Relaxed crystal structures

HfZrRh2 (Cmcm), relaxed in r2SCAN:
{"group": "Cmcm", "cell": {"a": 3.345, "b": 19.577, "c": 4.353}, "sites": [["Hf", "4c", 0, 0.0606, 0.25], ["Zr", "4c", 0, 0.8059, 0.25], ["Rh", "4c", 0, 0.4438, 0.25], ["Rh", "4c", 0, 0.6675, 0.25]]}

HfZrRh2 (Fm-3m), relaxed in r2SCAN:
{"group": "Fm-3m", "cell": {"a": 6.535}, "sites": [["Hf", "4a", 0, 0, 0], ["Zr", "4b", 0.5, 0.5, 0.5], ["Rh", "8c", 0.25, 0.25, 0.25]]}
